Relaxed structures from a DFT study of these cases:
- an O vacancy with added F near the interface of La-doped HfO2/SiO2 on Si(001)
- an O vacancy near the interface of La-doped HfO2/SiO2 on Si(001)

They can include metastable forms and reference structures, such as a clean host or a free molecule. Learned potentials proposed many of the starting structures, and made any amorphous part.

A periodic cell (H4Hf29La4O127Si122, charge +1, net moment 1 μB), relaxed in HSE06:
286
Lattice="10.8885 0 0 0 10.8885 0 -0.2157 0.2866 38.3443" pbc="T T T"
Si 7.35 1.444 0.199
Si 3.551 9.416 0.347
Si 6.429 6.523 0.35
Si 9.252 3.896 0.522
Si 1.663 6.955 0.525
Si 9.961 9.982 0.528
Si 4.314 4.272 0.56
Si 0.709 0.885 0.665
Si 5.548 2.558 1.545
Si 5.331 8.255 1.541
Si 8.016 5.443 1.74
Si -0.005 8.15 1.686
Si 8.263 0.023 1.824
Si 2.512 10.856 1.84
Si 10.77 2.709 1.856
Si 2.797 5.454 1.898
Si 4.057 1.347 2.976
Si 9.456 6.81 3.013
Si 6.746 9.523 2.976
Si 6.743 3.987 3.075
Si 1.333 4.072 3.108
Si 4.108 6.915 3.134
Si 1.263 9.458 3.209
Si 9.459 1.409 3.275
Si 2.717 2.698 4.408
Si 5.421 5.434 4.413
Si 10.823 5.453 4.402
Si 8.101 8.166 4.375
Si 5.388 10.872 4.367
Si 8.071 2.745 4.547
Si 2.685 8.155 4.517
Si 10.83 10.873 4.527
Si 1.358 1.347 5.81
Si 6.706 1.332 5.807
Si 4.034 4.091 5.768
Si 9.491 4.109 5.811
Si 1.298 6.776 5.806
Si 6.793 6.782 5.774
Si 4.061 9.541 5.799
Si 9.438 9.503 5.797
Si -0.035 2.724 7.134
Si 5.37 2.726 7.142
Si 2.668 5.418 7.142
Si 5.415 8.149 7.123
Si 10.831 8.162 7.139
Si 8.096 10.866 7.142
Si 8.143 5.455 7.168
Si 2.709 10.88 7.17
Si 9.473 1.349 8.475
Si 4.034 1.372 8.522
Si 1.319 4.067 8.505
Si 6.761 4.073 8.49
Si 4.043 6.789 8.48
Si 9.498 6.814 8.515
Si 1.327 9.508 8.5
Si 6.757 9.511 8.501
Si 8.092 2.684 9.845
Si 5.404 5.436 9.845
Si -0.02 5.451 9.845
Si 8.122 8.16 9.848
Si -0.019 10.91 9.826
Si 5.42 10.903 9.843
Si 2.656 2.707 9.867
Si 2.686 8.13 9.858
Si 9.493 4.057 11.125
Si 9.497 9.55 11.141
Si 1.313 1.362 11.25
Si 4.037 4.058 11.188
Si 6.772 6.795 11.204
Si 4.062 9.536 11.16
Si 6.726 1.359 11.273
Si 1.348 6.758 11.251
Si 8.137 5.362 12.484
Si -0.041 8.203 12.486
Si 5.419 8.204 12.523
Si 2.735 10.877 12.547
Si 8.173 10.883 12.54
Si 5.294 2.714 12.635
Si 10.811 2.767 12.557
Si 2.712 5.343 12.611
Si 4.085 6.805 13.85
Si 9.52 6.756 13.755
Si 9.473 1.398 13.914
Si 6.74 4.08 13.893
Si 1.332 9.549 13.851
Si 6.819 9.538 13.896
Si 1.333 3.972 14.032
Si 3.93 1.346 14.088
Si 0.333 0.381 15.067
Si 0.274 5.757 15.102
Si 7.971 7.861 15.084
Si 2.51 7.966 15.116
Si 5.679 0.226 15.215
Si 7.848 2.502 15.227
Si 5.674 5.724 15.181
Si 1.986 2.084 15.402
O 6.812 6.84 15.635
O 1.387 6.867 15.573
O 6.755 1.367 15.703
H 5.051 5.168 16.408
O 8.883 8.34 16.371
H -0.079 10.822 16.419
O 10.512 5.292 16.523
O 3.193 8.528 16.502
O 8.435 3.235 16.567
O 5.142 10.357 16.564
O 1.952 2.248 17.083
Si 3.883 9.722 17.317
O 2.81 10.826 17.707
Si 8.213 3.828 18.041
O 7.278 5.16 18.032
Si 8.987 8.188 17.954
Si 10.567 5.496 18.097
Si 1.955 1.163 18.313
O 9.967 6.973 18.511
O 7.54 7.809 18.556
O 9.567 9.544 18.558
O 0.503 0.553 18.738
O 9.632 4.317 18.704
O 1.162 5.461 18.722
O 4.44 9.138 18.743
O 7.536 2.672 18.917
Si 6.941 6.372 19.056
O 5.325 6.591 19.054
Si 4.395 7.765 19.63
Si 10.372 10.507 19.574
O 2.594 1.718 19.691
O 5.565 1.075 19.77
O 2.885 7.221 19.785
Si 2.07 5.837 19.99
Si 6.527 2.304 20.111
O 3.184 4.691 20.2
O 9.369 0.526 20.413
O 5.692 3.704 20.402
O 7.564 6.115 20.512
O 0.224 9.449 20.626
O 2.751 9.918 20.867
Hf 4.655 10.573 20.859
O 5.068 8.425 20.965
Si 4.401 4.318 21.193
O 1.041 5.996 21.284
La 9.599 7.227 21.392
O 7.391 2.102 21.477
Hf 2.306 1.961 21.649
O 8.296 9.131 21.588
Si 1.411 9.819 21.73
O 1.176 3.521 21.761
O 5.004 5.629 21.929
Hf 8.273 0.273 22.019
O 6.225 10.491 22.105
O 1.05 0.455 22.274
O 3.889 3.231 22.258
O 3.917 0.776 22.355
La 7.31 4.546 22.379
Hf 6.553 8.471 22.422
Si 1.193 4.904 22.582
O 1.4 8.796 22.959
O 7.569 6.851 23.082
O 2.512 5.47 23.339
O 9.511 0.706 23.467
O -0.075 4.724 23.562
O 9.963 7.726 23.599
Hf 4.345 6.218 23.815
O 5.023 8.094 23.854
O 2.141 2.081 23.976
Hf 4.153 1.692 24.145
O 5.994 2.398 24.216
O 7.354 9.294 24.183
Hf 0.359 1.169 24.348
O 5.905 5.073 24.35
Hf 8.395 7.556 24.827
Hf 0.516 8.477 24.787
O 4.25 10.824 25.146
O 1.076 10.447 25.21
O 0.614 6.471 25.427
Hf 5.862 9.524 25.537
O 10.394 2.522 25.646
Hf 10.627 4.636 25.557
O 8.827 5.687 25.614
Hf 6.03 3.673 25.764
O 3.945 6.18 25.785
O 9.667 8.782 25.964
O 4.272 2.753 26.189
O 6.8 7.746 26.223
O 2.018 8.302 26.21
O 7.754 3.153 26.518
Hf 2.803 10.12 26.631
Hf 2.152 6.302 26.738
O 1.421 4.409 26.777
O 4.47 8.766 26.812
O 7 10.462 26.98
O 1.891 1.025 27.219
O 6.265 5.207 27.234
Hf 5.21 6.952 27.329
Hf 9.267 2.288 27.513
O 9.818 0.35 27.609
O 9.885 4.382 27.639
Hf 8.221 5.571 27.632
Hf 8.881 9.343 27.831
Hf 3.436 2.09 27.933
O 4.315 11.09 27.886
O 8.755 7.348 28.139
O 3.619 6.068 28.278
O 0.938 6.42 28.405
O 1.909 9.677 28.53
Hf 6.248 0.395 28.723
O -0.005 2.417 28.808
Hf 0.839 4.327 28.893
Hf 0.572 0.44 28.968
O 7.717 1.933 28.988
O 2.61 3.462 29.116
O 5.18 2.202 29.207
O 10.404 9.403 29.246
O 5.694 7.303 29.27
O 7.62 9.832 29.43
O 7.986 4.885 29.554
Hf 1.05 7.974 29.682
O 2.487 1 29.752
O 3.094 8 30.052
Hf 4.067 6.19 30.227
Hf 3.255 10.049 30.189
O 5.261 10.197 30.182
Hf 6.758 3.378 30.255
O 5.134 4.495 30.567
O 2.126 5.486 30.677
Hf 6.471 8.584 30.699
O -0.13 4.661 30.754
O 10.6 7.28 30.932
O 8.094 7.567 30.93
O -0.043 0.647 31.002
Hf 9.082 5.876 31.121
La 3.636 2.422 31.263
O 1.388 9.337 31.279
O 6.128 2.045 31.734
O 1.186 2.92 31.817
O 5.108 7.383 31.782
La 9.713 9.244 31.759
Si 1.319 4.641 31.859
O 7.899 4.202 31.961
O 3.357 10.825 32.035
Si 0.064 1.766 32.16
O 9.425 2.224 32.353
O 7.234 9.571 32.504
O 2.956 4.357 32.626
O 9.239 6.448 33.069
Si 8.533 3.297 33.164
O 0.698 5.312 33.179
Hf 2.221 9.624 33.176
Si 6.041 1.969 33.361
Si 4.618 7.411 33.351
O 3.073 7.862 33.354
O 0.535 1.218 33.632
O 4.826 3.042 33.67
O 5.778 0.454 33.847
O 4.812 5.862 33.839
Si 3.982 4.461 33.875
O 0.179 9.669 33.852
Si 6.466 9.844 33.921
O 7.392 2.543 34.013
Si 10.195 5.552 33.981
O 5.464 8.566 34.112
O 9.463 4.11 34.175
O 3.028 10.539 34.716
Si -0.015 11.031 34.764
O 9.378 0.521 35.246
O 3.27 4.411 35.286
O 7.375 9.853 35.265
O 10.537 6.126 35.426
O 2.731 1.958 36.016
Si 2.568 0.346 36.072
O 0.94 10.966 36.064
Si 8.238 10.79 36.272
Si 2.513 3.508 36.381
O 0.971 4 36.392
Si 0.121 5.338 36.756
O 7.243 0.933 37.067
O 3.405 10.607 37.312
O 9.078 9.946 37.373
H 6.852 7.32 37.455
O 9.709 4.915 37.582
O 0.994 6.404 37.558
H 0.881 1.707 37.696
O 3.186 3.813 37.79
O 8.032 3.055 38.245
O 5.103 5.67 38.229
O 2.427 8.409 38.28

A periodic cell (H4Hf29La4O128Si122), relaxed in r2SCAN:
287
Lattice="10.8885 0 0 0 10.8885 0 -0.2157 0.2866 38.3443" pbc="T T T"
Si 7.357 1.445 0.162
Si 6.408 6.536 0.327
Si 3.553 9.429 0.312
Si 9.252 3.914 0.499
Si 4.293 4.273 0.548
Si 1.653 6.957 0.497
Si 9.959 9.99 0.513
Si 0.694 0.91 0.62
Si 5.545 2.573 1.528
Si 5.322 8.275 1.526
Si 8.006 5.464 1.714
Si -0.008 8.162 1.672
Si 8.259 0.041 1.811
Si 10.764 2.729 1.838
Si 2.506 10.884 1.794
Si 2.784 5.471 1.887
Si 4.037 1.377 2.957
Si 9.436 6.838 3
Si 6.729 9.554 2.967
Si 6.73 4.017 3.059
Si 1.313 4.102 3.101
Si 4.09 6.943 3.123
Si 1.256 9.494 3.184
Si 9.444 1.44 3.263
Si 2.7 2.731 4.402
Si 5.406 5.467 4.406
Si 10.801 5.488 4.399
Si 8.084 8.199 4.371
Si 5.367 10.908 4.361
Si 8.057 2.782 4.54
Si 2.67 8.196 4.508
Si 10.818 10.905 4.516
Si 1.336 1.388 5.81
Si 6.683 1.375 5.804
Si 4.013 4.13 5.766
Si 9.466 4.153 5.816
Si 1.274 6.823 5.801
Si 6.771 6.823 5.775
Si 9.42 9.543 5.794
Si 4.038 9.584 5.802
Si 10.832 2.77 7.139
Si 2.645 5.465 7.141
Si 5.394 8.195 7.129
Si 10.809 8.208 7.148
Si 8.076 10.911 7.142
Si 5.348 2.771 7.151
Si 8.12 5.503 7.181
Si 2.685 10.927 7.181
Si 4.006 1.425 8.539
Si 9.445 1.401 8.483
Si 1.291 4.123 8.512
Si 6.731 4.125 8.507
Si 4.014 6.842 8.487
Si 9.47 6.87 8.535
Si 1.294 9.564 8.517
Si 6.733 9.564 8.51
Si -0.054 0.082 9.852
Si 8.067 2.736 9.861
Si 2.623 2.767 9.885
Si -0.046 5.506 9.865
Si 5.37 5.495 9.864
Si 2.659 8.187 9.87
Si 8.097 8.228 9.874
Si 5.398 10.956 9.862
Si 9.464 4.11 11.147
Si 3.994 4.125 11.212
Si 6.737 6.862 11.225
Si 4.031 9.594 11.179
Si 9.453 9.633 11.188
Si 1.274 1.432 11.279
Si 6.701 1.417 11.299
Si 1.317 6.827 11.27
Si 8.102 5.421 12.498
Si -0.067 8.28 12.509
Si 5.26 2.775 12.646
Si 10.769 2.833 12.609
Si 2.672 5.416 12.646
Si 5.386 8.272 12.557
Si 2.707 10.946 12.565
Si 8.134 10.968 12.618
Si 9.481 6.827 13.755
Si 6.693 4.146 13.906
Si 4.049 6.877 13.888
Si 1.301 9.635 13.879
Si 9.428 1.499 14.015
Si 6.758 9.613 13.96
Si 3.899 1.42 14.109
Si 1.285 4.06 14.081
Si 0.316 0.465 15.12
Si 0.218 5.858 15.143
Si 7.934 7.919 15.094
Si 2.481 8.054 15.148
Si 5.638 5.783 15.214
Si 5.615 0.308 15.296
Si 7.769 2.623 15.322
Si 1.98 2.185 15.441
O 1.349 6.958 15.589
O 6.802 6.874 15.666
O 6.699 1.451 15.774
O 8.876 8.406 16.343
H 5.038 5.21 16.446
H -0.087 10.847 16.448
O 3.165 8.596 16.534
O 10.43 5.468 16.569
O 8.222 3.45 16.66
O 5.037 10.489 16.654
O 2.032 2.396 17.107
Si 3.775 9.815 17.39
O 2.622 10.873 17.694
Si 8.884 8.374 17.945
Si 8.104 4.016 18.17
Si 10.472 5.68 18.151
Si 1.905 1.295 18.331
O 7.203 5.364 18.296
O 9.416 9.802 18.427
O 7.394 8.039 18.466
O 0.35 0.886 18.618
O 9.847 7.161 18.557
O 9.57 4.465 18.718
O 1.059 5.647 18.793
O 4.294 9.24 18.821
O 5.158 6.762 19.048
O 7.465 2.851 19.059
Si 6.783 6.682 19.148
Si 10.273 10.752 19.43
O 2.582 1.712 19.737
O 5.619 1.089 19.812
Si 4.241 7.888 19.753
O 2.758 7.279 19.998
O 3.188 4.719 20.076
Si 2.02 5.829 20.079
Si 6.503 2.347 20.248
O 0.284 9.655 20.261
O 9.316 0.658 20.422
O 5.577 3.671 20.639
O 7.267 6.706 20.686
O 2.814 9.948 20.894
O 5.04 8.494 21.039
Hf 4.704 10.647 20.975
O 0.614 3.157 21.274
Si 4.243 4.385 21.263
O 1.069 5.723 21.415
La 9.916 7.46 21.443
Si 1.353 9.879 21.504
O 7.389 2.145 21.592
O 9.499 5.038 21.592
O 8.466 9.222 21.588
Hf 2.167 2.027 21.693
Si 0.06 4.468 21.995
O 4.85 5.686 22.009
Hf 8.314 0.328 22.094
O 6.31 10.458 22.168
O 1.04 0.41 22.256
O 3.953 0.961 22.337
O 3.463 3.498 22.348
Hf 6.751 8.382 22.286
La 7.302 4.666 22.401
O 0.994 8.672 22.467
O 7.783 6.86 23.097
O 9.583 0.648 23.531
O 0.04 4.194 23.579
O 2.625 7.003 23.744
O 10.204 7.38 23.705
Hf 4.446 6.418 23.89
O 5.323 8.151 23.872
O 2.058 1.982 23.982
O 5.837 2.491 24.112
O 7.575 9.247 24.18
Hf 4.091 1.631 24.26
O 6.122 5.129 24.362
Hf 0.439 0.887 24.462
Hf 1.071 7.99 24.464
Hf 8.603 7.528 24.884
O 1.393 10.066 24.978
O 4.374 10.756 25.153
O 0.764 6.123 25.427
Hf 10.7 4.387 25.538
Hf 6.029 9.474 25.475
O 8.954 5.576 25.619
O 10.436 2.257 25.722
Hf 6.01 3.692 25.74
O 4.128 5.886 25.829
O 9.764 8.668 26.059
O 4.269 2.667 26.214
O 7.7 2.947 26.402
O 7.026 7.722 26.36
O 2.084 8.021 26.353
Hf 2.842 9.885 26.592
O 4.582 8.629 26.671
O 1.496 4.111 26.813
Hf 2.28 6.015 26.756
O 7.037 10.453 26.972
O 1.9 0.854 27.056
O 6.385 5.129 27.264
Hf 5.328 6.868 27.34
Hf 9.219 2.119 27.456
O 9.897 4.182 27.598
Hf 8.338 5.501 27.606
O 9.807 11.08 27.6
Hf 8.91 9.168 27.796
Hf 3.38 1.944 27.914
O 4.262 10.902 27.971
O 3.756 5.926 28.287
O 8.943 7.179 28.304
O 1.039 6.183 28.417
O 1.893 9.566 28.469
Hf 6.272 0.304 28.717
O -0.044 2.236 28.804
Hf 0.541 0.275 28.947
Hf 0.808 4.107 28.86
O 7.715 1.831 28.987
O 2.619 3.349 29.148
O 5.166 2.1 29.175
O 5.775 7.255 29.265
O 10.425 9.276 29.251
O 7.639 9.739 29.427
O 8.056 4.749 29.524
Hf 1.101 7.831 29.598
O 2.437 0.902 29.686
O 3.164 7.934 29.918
Hf 3.302 9.97 30.07
Hf 6.785 3.293 30.23
Hf 4.121 6.116 30.233
O 5.301 10.149 30.224
O 5.175 4.416 30.571
O -0.044 4.586 30.737
Hf 6.51 8.533 30.699
O 2.245 5.51 30.808
O 10.655 7.172 30.884
O -0.016 0.515 31.008
Hf 9.125 5.797 31.041
O 8.109 7.475 30.954
La 3.664 2.293 31.236
O 1.449 9.198 31.219
O 6.169 1.959 31.723
La 9.761 9.127 31.717
O 1.224 2.823 31.762
O 5.117 7.344 31.772
O 7.919 4.14 31.945
Si 1.386 4.56 31.859
O 3.373 10.762 31.954
Si 0.099 1.682 32.121
O 9.467 2.174 32.297
O 7.271 9.504 32.518
O 2.978 4.178 32.667
O 9.3 6.37 33.008
Si 8.571 3.228 33.13
Hf 2.25 9.562 33.095
O 0.752 5.193 33.199
Si 6.089 1.887 33.35
Si 4.631 7.348 33.337
O 3.087 7.803 33.365
O 0.558 1.176 33.62
O 4.906 2.973 33.712
O 5.787 0.38 33.848
O 4.833 5.79 33.803
O 0.224 9.608 33.827
Si 4.031 4.371 33.873
Si 10.23 5.476 33.94
Si 6.483 9.772 33.917
O 7.462 2.43 33.99
O 5.484 8.491 34.121
O 9.483 4.042 34.167
O 3.041 10.522 34.651
Si 0.018 10.97 34.73
O 9.406 0.46 35.222
O 3.338 4.378 35.307
O 7.377 9.798 35.281
O 10.542 6.096 35.384
Si 2.588 0.312 36.013
O 2.735 1.931 36.006
O 0.962 10.915 36.049
Si 8.253 10.759 36.244
Si 2.526 3.483 36.365
O 0.984 3.988 36.364
Si 0.132 5.329 36.716
O 7.272 0.931 37.037
O 3.438 10.584 37.263
H 6.824 7.334 37.429
O 9.074 9.924 37.374
O 1.001 6.402 37.528
H 0.831 1.73 37.64
O 9.72 4.92 37.561
O 3.153 3.789 37.806
O 8.028 3.069 38.225
O 5.073 5.683 38.213
O 2.416 8.42 38.266

A periodic cell (FH4Hf29La4O127Si122, charge +1), relaxed in r2SCAN:
287
Lattice="10.8885 0 0 0 10.8885 0 -0.2157 0.2866 38.3443" pbc="T T T"
Si 7.342 1.516 0.144
Si 6.421 6.619 0.325
Si 3.557 9.491 0.291
Si 9.243 3.985 0.463
Si 4.294 4.366 0.509
Si 1.64 7.031 0.457
Si 9.943 10.052 0.5
Si 0.681 0.977 0.605
Si 5.525 2.645 1.497
Si 5.316 8.342 1.522
Si 8.008 5.526 1.702
Si 10.873 8.226 1.653
Si 2.499 0.057 1.769
Si 8.244 0.108 1.793
Si 10.752 2.8 1.816
Si 2.771 5.541 1.851
Si 4.03 1.437 2.937
Si 6.72 4.078 3.039
Si 9.436 6.897 2.989
Si 6.724 9.618 2.959
Si 1.309 4.165 3.078
Si 4.076 7.001 3.106
Si 9.435 1.505 3.244
Si 1.252 9.555 3.166
Si 5.359 0.081 4.349
Si 2.693 2.79 4.383
Si 5.395 5.524 4.391
Si 10.8 5.544 4.387
Si 8.079 8.256 4.359
Si 10.81 0.077 4.498
Si 8.046 2.839 4.527
Si 2.662 8.253 4.497
Si 1.331 1.444 5.796
Si 6.677 1.429 5.797
Si 4.007 4.183 5.756
Si 9.461 4.207 5.803
Si 1.27 6.876 5.795
Si 6.764 6.877 5.762
Si 4.033 9.639 5.792
Si 9.416 9.598 5.783
Si 8.069 0.072 7.136
Si 5.339 2.821 7.145
Si 10.827 2.822 7.131
Si 2.639 5.514 7.136
Si 5.389 8.247 7.122
Si 10.801 8.259 7.141
Si 2.678 0.092 7.17
Si 8.113 5.554 7.17
Si 9.442 1.448 8.476
Si 4 1.472 8.536
Si 1.289 4.168 8.513
Si 6.727 4.173 8.499
Si 4.011 6.889 8.482
Si 9.463 6.918 8.53
Si 1.291 9.612 8.508
Si 6.729 9.611 8.511
Si 10.832 0.126 9.846
Si 5.39 0.113 9.864
Si 2.62 2.808 9.893
Si 8.06 2.78 9.855
Si 5.366 5.536 9.86
Si -0.054 5.551 9.862
Si 2.655 8.234 9.865
Si 8.091 8.269 9.88
Si 9.456 4.151 11.144
Si 4.003 4.162 11.22
Si 6.728 6.896 11.23
Si 4.024 9.636 11.184
Si 9.458 9.675 11.187
Si 1.268 1.466 11.285
Si 6.698 1.46 11.3
Si 1.314 6.871 11.266
Si 8.093 5.451 12.505
Si -0.065 8.322 12.515
Si 8.134 0.12 12.613
Si 10.757 2.869 12.606
Si 2.671 5.458 12.639
Si 5.375 8.305 12.562
Si 2.698 10.976 12.582
Si 5.269 2.814 12.668
Si 9.474 6.865 13.746
Si 6.706 4.179 13.948
Si 4.04 6.909 13.901
Si 6.766 9.643 13.949
Si 1.302 9.658 13.914
Si 9.42 1.536 14.024
Si 3.897 1.45 14.121
Si 1.283 4.097 14.063
Si 0.309 0.505 15.126
Si 0.203 5.88 15.123
Si 7.929 7.945 15.096
Si 5.632 5.821 15.229
Si 2.469 8.06 15.189
Si 5.62 0.321 15.287
Si 1.964 2.222 15.426
Si 7.771 2.636 15.37
O 1.323 6.973 15.635
O 6.791 6.917 15.692
O 6.691 1.464 15.795
O 8.878 8.406 16.358
H 5.029 5.255 16.464
O 10.372 5.444 16.531
H -0.08 10.945 16.482
O 3.172 8.573 16.594
O 5.071 10.462 16.645
O 8.213 3.372 16.777
O 1.964 2.428 17.105
Si 3.79 9.836 17.375
O 2.642 10.914 17.614
Si 8.934 8.367 17.95
Si 10.491 5.673 18.1
Si 8.124 4.017 18.247
Si 1.95 1.314 18.31
O 7.229 5.374 18.311
O 9.483 9.795 18.417
O 7.465 8.055 18.544
O 1.127 5.648 18.647
O 9.895 7.148 18.558
O 0.46 0.814 18.788
O 9.601 4.494 18.77
O 4.271 9.342 18.871
O 5.196 6.831 18.978
Si 6.81 6.691 19.149
O 7.466 2.95 19.255
Si 10.336 10.648 19.488
O 2.712 1.762 19.662
Si 4.275 7.929 19.692
O 5.802 0.907 19.853
O 3.375 4.815 19.884
Si 2.13 5.844 19.879
O 2.775 7.338 19.895
O 0.291 9.462 20.288
Si 6.533 2.243 20.352
O 9.386 0.528 20.511
O 7.21 6.655 20.717
O 5.407 3.384 20.81
O 5.005 8.478 21.048
O 2.732 10.229 20.997
Hf 4.785 10.617 21.053
Si 4.145 4.31 21.212
O 1.238 5.557 21.243
O 0.68 2.877 21.396
La 9.885 7.178 21.52
Hf 2.135 1.521 21.593
Si 1.318 9.658 21.552
O 7.408 2.023 21.703
O 8.493 9.081 21.672
F 9.362 4.894 21.753
O 2.916 3.682 22.146
O 4.838 5.456 22.119
Hf 8.368 0.193 22.164
Si 1.224 4.168 22.157
O 4.061 1.142 22.29
Hf 6.771 8.232 22.305
O 6.315 10.352 22.325
O 1.229 8.335 22.4
O 0.852 11.003 22.369
La 7.225 4.477 22.551
O 7.844 6.738 23.097
O 0.574 4.328 23.593
O 9.527 0.474 23.684
O 10.22 7.396 23.744
O 2.007 1.826 23.835
O 2.589 6.559 23.817
O 5.251 8.059 23.808
O 5.574 2.747 24.003
Hf 4.483 6.287 23.969
Hf 3.961 1.654 24.338
O 7.539 9.023 24.296
Hf 0.451 0.707 24.535
O 6.258 5.208 24.503
Hf 1.152 7.776 24.477
Hf 8.63 7.401 24.951
O 1.331 9.82 24.955
O 4.215 10.683 24.971
Hf 5.893 9.601 25.305
Hf -0.128 4.285 25.478
O 8.979 5.398 25.515
O 0.667 6.109 25.634
O 10.403 2.167 25.659
Hf 5.953 3.696 25.804
O 4.225 5.688 25.899
O 4.247 2.587 26.219
O 9.805 8.448 26.205
O 7.643 2.858 26.294
O 2.321 7.869 26.274
O 1.975 0.86 26.576
O 4.814 8.574 26.604
Hf 2.777 9.815 26.576
O 6.673 10.82 26.645
O 1.531 3.968 26.751
Hf 2.334 5.886 26.799
O 7.423 7.356 26.795
Hf 9.145 1.949 27.362
O 6.37 4.977 27.402
Hf 5.412 6.787 27.396
O 9.875 4.051 27.484
Hf 8.352 5.445 27.538
O 9.684 10.888 27.691
Hf 3.181 1.927 27.842
O 4.066 10.836 27.934
Hf 9.004 8.785 27.976
O 3.795 5.915 28.312
O 1.104 6.083 28.42
O 1.697 9.545 28.377
Hf 6.148 0.32 28.526
O 9.271 6.81 28.66
O -0.156 2.101 28.756
Hf 0.652 4.018 28.792
O 7.606 1.784 28.886
O 5.015 2.083 29.05
O 7.416 9.591 29.029
O 2.494 3.362 29.129
Hf 0.32 11.032 29.174
O 5.787 7.194 29.311
O 8.078 4.633 29.422
O 2.247 0.886 29.541
O 10.33 9.145 29.482
Hf 1.137 7.703 29.699
O 3.206 7.994 29.774
Hf 3.238 10.005 29.967
Hf 6.716 3.291 30.119
O 5.249 10.194 30.14
Hf 4.12 6.159 30.267
O 5.116 4.42 30.497
O -0.043 4.619 30.63
Hf 6.468 8.616 30.642
Hf 9.089 5.873 30.831
O 2.166 5.808 30.853
O 8.104 7.591 30.88
O -0.173 7.129 31.031
O -0.1 0.519 31.165
La 3.591 2.327 31.152
O 1.502 9.238 31.165
O 6.123 1.998 31.626
O 1.188 2.886 31.725
O 5.092 7.446 31.743
O 7.854 4.259 31.834
Si 1.344 4.668 31.793
O 3.34 10.885 31.843
La 9.756 8.942 32.013
Si 0.055 1.782 32.179
O 9.449 2.345 32.282
O 2.953 4.298 32.513
O 7.247 9.566 32.456
O 9.256 6.525 32.931
Si 8.482 3.379 33.058
O 0.651 5.204 33.14
Hf 2.285 9.697 33.066
Si 6.033 1.952 33.255
Si 4.619 7.434 33.316
O 3.087 7.927 33.353
O 4.82 3.024 33.58
O 0.536 1.321 33.676
O 4.792 5.855 33.72
O 5.761 0.445 33.772
Si 3.975 4.44 33.766
O 7.382 2.539 33.892
Si 10.145 5.592 33.88
O 0.299 9.722 33.859
Si 6.476 9.852 33.872
O 9.316 4.216 34.135
O 5.496 8.558 34.096
O 3.058 10.661 34.61
Si 0.045 11.081 34.771
O 9.421 0.534 35.233
O 3.245 4.439 35.171
O 7.397 9.894 35.211
O 10.515 6.189 35.323
Si 2.622 0.406 36.012
O 2.747 2.023 36.007
O 1 10.995 36.07
Si 8.246 10.831 36.234
Si 2.499 3.582 36.312
O 0.953 4.075 36.323
Si 0.099 5.421 36.668
O 7.255 0.995 37.012
O 3.478 10.644 37.233
H 6.843 7.428 37.433
O 9.054 9.978 37.355
O 9.691 5 37.513
O 0.969 6.497 37.476
H 0.819 1.814 37.631
O 3.172 3.947 37.71
O 8.024 3.131 38.194
O 5.091 5.77 38.194
O 2.412 8.492 38.227
